Relaxed structures from a DFT study of an adlayer of SiCl on Si-terminated Mo3Si(110)

They can include metastable forms and reference structures, such as a clean host or a free molecule. Learned potentials proposed many of the starting structures, and made any amorphous part.

A slab (Cl15Mo48Si39), relaxed in rev-vdW-DF2 with the first 32 atoms held:
102
Lattice="11.9807 0 0 -3.9936 11.2955 0 0 0 25" pbc="T T F"
Si 5.99 0 6
Si 9.984 1.412 6
Si 1.997 2.824 6
Si 5.99 4.236 6
Si -1.997 5.648 6
Si 1.997 7.06 6
Si 5.99 8.472 6
Si -1.997 9.884 6
Mo 0.499 0.706 6.865
Mo 3.494 0.706 6.865
Mo -0.499 3.53 6.865
Mo 8.486 3.53 6.865
Mo 4.493 6.354 6.865
Mo 7.488 6.354 6.865
Mo 0.499 9.178 6.865
Mo 3.494 9.178 6.865
Mo 7.987 0.706 7.729
Mo 5.99 2.118 7.729
Mo 3.994 3.53 7.729
Mo 1.997 4.942 7.729
Mo 0 6.354 7.729
Mo -1.997 7.766 7.729
Mo 7.987 9.178 7.729
Mo 5.99 10.589 7.729
Mo 1.498 2.118 8.594
Mo 10.483 2.118 8.594
Mo 6.489 4.942 8.594
Mo 9.485 4.942 8.594
Mo 2.496 7.766 8.594
Mo 5.491 7.766 8.594
Mo -1.498 10.589 8.594
Mo 1.498 10.589 8.594
Si 3.984 1.409 9.42
Si 7.988 2.799 9.448
Si -0.01 4.243 9.436
Si 7.987 7.057 9.424
Si 3.992 9.887 9.429
Si 7.972 11.272 9.427
Si 3.987 5.659 9.454
Si 0.004 8.456 9.461
Mo 9.424 0.606 10.343
Mo 6.532 0.751 10.349
Mo 5.426 3.445 10.281
Mo 2.514 3.63 10.321
Mo -1.435 6.394 10.344
Mo -2.52 9.069 10.329
Mo 6.531 9.224 10.335
Mo 1.433 6.289 10.354
Mo 1.977 0.72 11.058
Mo -0.018 2.101 11.06
Mo 9.981 3.488 11.128
Mo 7.984 4.937 11.078
Mo 5.993 6.36 11.138
Mo 4.008 7.796 11.105
Mo 1.996 9.191 11.129
Mo 0.022 10.612 11.107
Mo 4.358 2.013 12.127
Mo 8.457 7.631 12.16
Mo 4.367 10.423 12.243
Mo 7.624 10.68 12.221
Mo 7.654 2.24 12.29
Mo 0.335 4.785 12.317
Mo 3.641 5.061 12.326
Mo -0.358 7.925 12.431
Si 6.001 4.123 12.564
Si -1.986 9.909 12.629
Si 9.931 1.288 12.678
Si 2.033 2.966 12.663
Si 9.967 5.667 12.698
Si 2.111 7.09 12.652
Si 6.033 8.559 12.72
Si 6.003 0.101 12.751
Si 2.379 0.79 13.678
Si 8.368 4.15 13.739
Si 5.12 6.564 13.81
Si 0.417 9.845 13.864
Si -0.123 0.979 14.193
Si 0.471 6.327 14.191
Si 7.943 9.174 14.189
Si -0.06 3.334 14.33
Si -1.945 8.011 14.439
Si 5.132 1.722 14.595
Si 4.469 4.08 14.594
Si 7.415 1.598 14.858
Si 4.011 10.651 14.892
Si 6.661 5.208 14.986
Cl 2.087 9.45 15.337
Cl 10.014 3.708 15.416
Cl 4.222 7.411 15.491
Cl 10.67 0.662 15.907
Si -1.036 9.826 15.899
Cl -2.21 6.69 16.048
Cl 7.149 8.766 16.037
Cl 1.07 6.433 16.124
Cl 0.964 3.226 16.168
Cl 4.356 0.984 16.436
Cl 3.793 4.311 16.565
Cl 7.617 2.39 16.801
Cl -2.508 10.989 16.772
Cl 4.425 10.23 16.941
Cl 6.87 5.578 17.003
Cl -0.18 9.074 17.639

A slab (Cl16Mo48Si40), relaxed in rev-vdW-DF2 with the first 32 atoms held:
104
Lattice="11.9807 0 0 -3.9936 11.2955 0 0 0 25" pbc="T T F"
Si 5.99 0 6
Si 9.984 1.412 6
Si 1.997 2.824 6
Si 5.99 4.236 6
Si -1.997 5.648 6
Si 1.997 7.06 6
Si 5.99 8.472 6
Si -1.997 9.884 6
Mo 0.499 0.706 6.865
Mo 3.494 0.706 6.865
Mo -0.499 3.53 6.865
Mo 8.486 3.53 6.865
Mo 4.493 6.354 6.865
Mo 7.488 6.354 6.865
Mo 0.499 9.178 6.865
Mo 3.494 9.178 6.865
Mo 7.987 0.706 7.729
Mo 5.99 2.118 7.729
Mo 3.994 3.53 7.729
Mo 1.997 4.942 7.729
Mo 0 6.354 7.729
Mo -1.997 7.766 7.729
Mo 7.987 9.178 7.729
Mo 5.99 10.589 7.729
Mo 1.498 2.118 8.594
Mo 10.483 2.118 8.594
Mo 6.489 4.942 8.594
Mo 9.485 4.942 8.594
Mo 2.496 7.766 8.594
Mo 5.491 7.766 8.594
Mo -1.498 10.589 8.594
Mo 1.498 10.589 8.594
Si 4.013 1.432 9.434
Si 7.988 2.825 9.449
Si 0.011 4.232 9.439
Si -0.008 8.471 9.429
Si 4.01 9.909 9.432
Si 0.001 0.002 9.461
Si 4.005 5.654 9.456
Si 7.975 7.058 9.471
Mo 6.547 0.789 10.3
Mo 5.453 3.498 10.345
Mo 2.548 3.615 10.298
Mo 1.456 6.275 10.31
Mo -1.48 6.432 10.274
Mo -2.566 9.105 10.34
Mo 6.56 9.235 10.31
Mo 9.452 0.664 10.351
Mo 2.045 0.725 11.109
Mo 10.017 3.526 11.098
Mo 3.994 7.807 11.092
Mo 2.009 9.185 11.1
Mo 0.008 10.612 11.121
Mo 0.002 2.128 11.166
Mo 7.965 4.941 11.156
Mo 6.008 6.349 11.198
Mo -0.42 7.878 12.128
Mo 4.434 2.071 12.175
Mo 7.569 2.28 12.2
Mo 0.465 4.829 12.248
Mo 3.573 5.098 12.22
Mo 4.417 10.489 12.189
Mo 7.596 10.716 12.208
Mo 8.368 7.675 12.443
Si -1.842 5.785 12.628
Si 6.061 0.129 12.656
Si 2.094 2.933 12.658
Si 1.885 7.001 12.699
Si 6.035 8.597 12.666
Si -2.042 9.766 12.738
Si 9.909 1.238 12.85
Si 5.915 4.192 12.853
Si 1.338 0.775 13.549
Si 9.35 3.739 13.507
Si 4.175 7.232 13.557
Si 0.698 9.599 13.604
Si 8.643 5.836 14.454
Si 4.39 1.56 14.653
Cl 7.457 2.262 14.717
Si 1.086 4.571 14.734
Cl -0.52 7.751 14.65
Si 3.941 10.393 14.671
Cl 3.305 4.971 14.781
Si 7.673 8.356 14.849
Si 2.468 8.57 14.78
Cl 7.456 10.569 14.755
Si -0.881 10.888 14.795
Si 10.465 2.331 14.961
Si 6.501 5.091 15.01
Si 0.801 2.317 15.302
Si 5.68 7.24 15.413
Si 6.292 0.523 15.586
Cl 9.716 5.664 16.233
Cl 3.852 2.552 16.436
Cl 5.041 10.233 16.47
Cl 0.82 5.28 16.691
Cl 1.99 8.321 16.777
Cl 8.43 8.473 16.806
Cl -0.942 10.374 16.794
Cl 9.71 2.214 16.891
Cl 6.637 4.32 16.94
Cl 0.918 1.569 17.223
Cl 4.954 7.137 17.336
Cl 6.426 0.724 17.627

A slab (Cl16Mo48Si40), relaxed in rev-vdW-DF2 with the first 32 atoms held:
104
Lattice="11.9807 0 0 -3.9936 11.2955 0 0 0 25" pbc="T T F"
Si 5.99 0 6
Si 9.984 1.412 6
Si 1.997 2.824 6
Si 5.99 4.236 6
Si -1.997 5.648 6
Si 1.997 7.06 6
Si 5.99 8.472 6
Si -1.997 9.884 6
Mo 0.499 0.706 6.865
Mo 3.494 0.706 6.865
Mo -0.499 3.53 6.865
Mo 8.486 3.53 6.865
Mo 4.493 6.354 6.865
Mo 7.488 6.354 6.865
Mo 0.499 9.178 6.865
Mo 3.494 9.178 6.865
Mo 7.987 0.706 7.729
Mo 5.99 2.118 7.729
Mo 3.994 3.53 7.729
Mo 1.997 4.942 7.729
Mo 0 6.354 7.729
Mo -1.997 7.766 7.729
Mo 7.987 9.178 7.729
Mo 5.99 10.589 7.729
Mo 1.498 2.118 8.594
Mo 10.483 2.118 8.594
Mo 6.489 4.942 8.594
Mo 9.485 4.942 8.594
Mo 2.496 7.766 8.594
Mo 5.491 7.766 8.594
Mo -1.498 10.589 8.594
Mo 1.498 10.589 8.594
Si 3.993 1.42 9.441
Si 0.014 4.255 9.426
Si -0.008 8.475 9.434
Si 7.991 2.813 9.45
Si 3.998 5.664 9.453
Si 7.983 7.071 9.468
Si 4.004 9.881 9.454
Si -3.992 11.293 9.463
Mo 9.448 0.646 10.332
Mo 6.542 0.761 10.296
Mo 5.466 3.49 10.316
Mo 2.551 3.611 10.299
Mo 1.447 6.289 10.302
Mo -1.483 6.442 10.291
Mo 6.537 9.227 10.31
Mo -2.565 9.104 10.365
Mo 2.009 0.693 11.149
Mo 0.025 2.173 11.105
Mo 10.023 3.562 11.069
Mo 7.967 4.951 11.127
Mo 1.999 9.181 11.119
Mo -0.026 10.591 11.117
Mo 6.015 6.345 11.181
Mo 3.986 7.78 11.184
Mo 4.427 2.045 12.124
Mo 7.558 2.251 12.196
Mo 0.479 4.827 12.226
Mo 3.583 5.082 12.156
Mo -0.443 7.898 12.156
Mo 4.431 10.495 12.237
Mo 7.591 10.676 12.199
Mo 8.39 7.682 12.43
Si -1.818 5.752 12.648
Si 6.053 0.105 12.655
Si 9.937 1.313 12.74
Si 2.148 2.942 12.692
Si 1.852 6.977 12.685
Si 6.036 8.572 12.685
Si 5.925 4.174 12.811
Si -2.037 9.845 12.832
Si 9.195 3.699 13.424
Si 0.471 1.317 13.477
Si 0.811 9.531 13.613
Si 4.112 7.245 13.731
Si 4.381 1.355 14.489
Si 8.658 5.809 14.464
Cl 3.52 5.191 14.694
Cl -0.566 7.658 14.67
Si 3.934 10.395 14.735
Cl 7.485 10.558 14.749
Cl 7.484 2.22 14.758
Si 10.78 2.701 14.826
Si 0.612 4.313 14.78
Si 7.812 8.378 14.835
Si -0.885 10.717 14.796
Si 6.473 5.128 14.94
Si 2.496 8.556 14.914
Si 1.57 2.234 15.435
Si 5.816 7.325 15.416
Si 6.276 0.553 15.615
Cl 3.645 2.607 16.302
Cl 9.609 5.602 16.307
Cl 5.054 10.367 16.525
Cl 10.012 2.281 16.703
Cl 0.782 5.219 16.661
Cl 6.435 4.272 16.845
Cl 8.64 8.556 16.758
Cl -0.647 10.314 16.831
Cl 2.062 8.198 16.891
Cl 0.954 1.275 17.161
Cl 5.165 7.251 17.372
Cl 6.355 0.862 17.648

A slab (Cl16Mo48Si40), relaxed in rev-vdW-DF2 with the first 32 atoms held:
104
Lattice="11.9807 0 0 -3.9936 11.2955 0 0 0 25" pbc="T T F"
Si 5.99 0 6
Si 9.984 1.412 6
Si 1.997 2.824 6
Si 5.99 4.236 6
Si -1.997 5.648 6
Si 1.997 7.06 6
Si 5.99 8.472 6
Si -1.997 9.884 6
Mo 0.499 0.706 6.865
Mo 3.494 0.706 6.865
Mo -0.499 3.53 6.865
Mo 8.486 3.53 6.865
Mo 4.493 6.354 6.865
Mo 7.488 6.354 6.865
Mo 0.499 9.178 6.865
Mo 3.494 9.178 6.865
Mo 7.987 0.706 7.729
Mo 5.99 2.118 7.729
Mo 3.994 3.53 7.729
Mo 1.997 4.942 7.729
Mo 0 6.354 7.729
Mo -1.997 7.766 7.729
Mo 7.987 9.178 7.729
Mo 5.99 10.589 7.729
Mo 1.498 2.118 8.594
Mo 10.483 2.118 8.594
Mo 6.489 4.942 8.594
Mo 9.485 4.942 8.594
Mo 2.496 7.766 8.594
Mo 5.491 7.766 8.594
Mo -1.498 10.589 8.594
Mo 1.498 10.589 8.594
Si 3.996 1.415 9.424
Si 7.99 2.804 9.432
Si 0.003 4.239 9.424
Si 3.996 5.628 9.432
Si 7.99 7.062 9.424
Si 0.003 8.452 9.432
Si 3.996 9.886 9.424
Si 7.99 11.275 9.432
Mo 9.473 0.663 10.343
Mo 6.532 0.788 10.333
Mo 5.48 3.487 10.343
Mo 2.538 3.612 10.332
Mo 1.486 6.311 10.343
Mo -1.455 6.436 10.333
Mo -2.507 9.135 10.343
Mo 6.532 9.259 10.333
Mo 1.997 0.675 11.127
Mo 0.011 2.043 11.101
Mo 9.984 3.499 11.127
Mo 7.998 4.867 11.101
Mo 5.99 6.323 11.127
Mo 4.005 7.691 11.101
Mo 1.997 9.147 11.127
Mo 0.011 10.515 11.101
Mo 4.284 1.97 12.042
Mo 0.291 4.794 12.041
Mo 8.278 7.618 12.042
Mo 4.285 10.441 12.041
Mo 7.545 2.148 12.306
Mo 3.551 4.972 12.306
Mo -0.442 7.796 12.306
Mo 7.545 10.62 12.305
Si 5.916 0.032 12.669
Si 1.922 2.856 12.669
Si 9.91 5.679 12.669
Si 5.916 8.503 12.669
Si 10.036 1.368 12.777
Si 6.043 4.192 12.777
Si 2.05 7.016 12.777
Si -1.944 9.839 12.778
Si 3.464 0.283 13.644
Si -0.525 3.104 13.641
Si 7.462 5.929 13.642
Si 3.465 8.755 13.644
Si 8.167 0.522 14.155
Si 4.173 3.346 14.155
Si 0.18 6.17 14.155
Si 8.167 8.994 14.155
Si 6.257 2.339 14.559
Si 2.264 5.162 14.559
Si -1.731 7.984 14.559
Si 6.256 10.809 14.559
Si 5.134 0.208 15.344
Cl 1.7 0.895 15.346
Si 1.142 3.032 15.345
Si 9.128 5.855 15.347
Cl 5.694 6.546 15.349
Si 5.134 8.68 15.346
Cl 1.7 9.367 15.346
Cl 9.687 3.722 15.35
Cl 7.711 0.362 16.234
Cl 3.717 3.184 16.234
Cl -0.274 6.01 16.234
Cl 7.713 8.836 16.235
Cl 10.811 0.562 16.319
Cl 6.817 3.385 16.321
Cl 2.825 6.207 16.321
Cl -1.169 9.031 16.32
Cl 4.62 0.303 17.364
Cl 0.627 3.127 17.365
Cl 8.613 5.955 17.367
Cl 4.62 8.778 17.366
